Relaxed crystal structures

YScN2 (R-3m), relaxed in PBE:
{"group": "R-3m", "cell": {"a": 3.335, "c": 16.325}, "sites": [["Y", "3a", 0, 0, 0], ["Sc", "3b", 0, 0, 0.5], ["N", "6c", 0, 0, 0.2452]]}

Y2ScB4N (R-3m), relaxed in PBE:
{"group": "R-3m", "cell": {"a": 3.273, "c": 30.869}, "sites": [["Sc", "3a", 0, 0, 0], ["Y", "6c", 0, 0, 0.1204], ["B", "6c", 0, 0, 0.3888], ["B", "6c", 0, 0, 0.2775], ["N", "3b", 0, 0, 0.5]]}

YB3 (P4/mbm), relaxed in PBE:
{"group": "P4/mbm", "cell": {"a": 7.103, "c": 3.69}, "sites": [["Y", "4g", 0.3138, 0.8138, 0], ["B", "4h", 0.0918, 0.5918, 0.5], ["B", "8j", 0.1693, 0.0375, 0.5]]}

YB3 (Pbam), relaxed in PBE:
{"group": "Pbam", "cell": {"a": 6.732, "b": 7.294, "c": 3.754}, "sites": [["Y", "4g", 0.3159, 0.812, 0], ["B", "4h", 0.0985, 0.5877, 0.5], ["B", "4h", 0.1354, 0.03, 0.5], ["B", "4h", 0.9545, 0.1898, 0.5]]}

Y3BeB5 (P-62m), relaxed in PBE:
{"group": "P-62m", "cell": {"a": 5.861, "c": 3.859}, "sites": [["Y", "3f", 0.6607, 0, 0], ["Be", "1b", 0, 0, 0.5], ["B", "2d", "1/3", "2/3", 0.5], ["B", "3g", 0.3533, 0, 0.5]]}

Y2ScB5 (Cmcm), relaxed in PBE:
{"group": "Cmcm", "cell": {"a": 3.698, "b": 34.375, "c": 3.225}, "sites": [["Y", "4c", 0, 0.9577, 0.25], ["Sc", "4c", 0, 0.1236, 0.25], ["Y", "4c", 0, 0.7934, 0.25], ["B", "4c", 0, 0.5135, 0.25], ["B", "4c", 0, 0.5705, 0.25], ["B", "4c", 0, 0.4032, 0.25], ["B", "4c", 0, 0.3507, 0.25], ["B", "4c", 0, 0.6722, 0.25]]}

Y2ScB5 (Cmcm), relaxed in PBE:
{"group": "Cmcm", "cell": {"a": 3.8, "b": 31.982, "c": 3.275}, "sites": [["Y", "4c", 0, 0.9553, 0.25], ["Y", "4c", 0, 0.135, 0.25], ["Sc", "4c", 0, 0.7815, 0.25], ["B", "4c", 0, 0.5148, 0.25], ["B", "4c", 0, 0.5749, 0.25], ["B", "4c", 0, 0.3958, 0.25], ["B", "4c", 0, 0.3353, 0.25], ["B", "4c", 0, 0.6939, 0.25]]}

Y3Si5 (P-62m), relaxed in PBE:
{"group": "P-62m", "cell": {"a": 6.583, "c": 4.19}, "sites": [["Y", "3f", 0.6479, 0, 0], ["Si", "2d", "1/3", "2/3", 0.5], ["Si", "3g", 0.2689, 0, 0.5]]}

Y5Sc2B13 (Pm), relaxed in PBE:
{"group": "Pm", "cell": {"a": 8.701, "b": 3.721, "c": 8.705, "beta": 120.11}, "sites": [["Y", "1a", 0.2381, 0, 0.0476], ["Y", "1a", 0.8188, 0, 0.7712], ["Y", "1a", 0.9546, 0, 0.1924], ["Y", "1a", 0.3902, 0, 0.4902], ["Y", "1a", 0.6713, 0, 0.3364], ["Sc", "1a", 0.5174, 0, 0.9057], ["Sc", "1a", 0.1028, 0, 0.6176], ["B", "1b", 0.2899, 0.5, 0.8559], ["B", "1b", 0.5734, 0.5, 0.7239], ["B", "1b", 0.8715, 0.5, 0.573], ["B", "1b", 0.1473, 0.5, 0.4357], ["B", "1b", 0.4332, 0.5, 0.2966], ["B", "1b", 0.704, 0.5, 0.136], ["B", "1b", 0.221, 0.5, 0.2775], ["B", "1b", 0.4757, 0.5, 0.0946], ["B", "1b", 0.7204, 0.5, 0.9475], ["B", "1b", 0.063, 0.5, 0.778], ["B", "1b", 0.3357, 0.5, 0.6744], ["B", "1b", 0.6285, 0.5, 0.5317], ["B", "1b", 0.9123, 0.5, 0.3861]]}

Y2ScB6 (P6/mmm), relaxed in PBE:
{"group": "P6/mmm", "cell": {"a": 5.631, "c": 3.751}, "sites": [["Sc", "1a", 0, 0, 0], ["Y", "2c", "1/3", "2/3", 0], ["B", "6k", 0.3248, 0, 0.5]]}

YNiBN (P4/nmm), relaxed in PBE:
{"group": "P4/nmm", "origin": 2, "cell": {"a": 3.494, "c": 7.54}, "sites": [["Ni", "2a", 0.75, 0.25, 0], ["B", "2c", 0.25, 0.25, 0.1611], ["N", "2c", 0.25, 0.25, 0.3553], ["Y", "2c", 0.25, 0.25, 0.6678]]}

YBeBN (P4/nmm), relaxed in PBE:
{"group": "P4/nmm", "origin": 2, "cell": {"a": 3.409, "c": 7.544}, "sites": [["Be", "2a", 0.75, 0.25, 0], ["B", "2c", 0.25, 0.25, 0.161], ["N", "2c", 0.25, 0.25, 0.3578], ["Y", "2c", 0.25, 0.25, 0.6732]]}
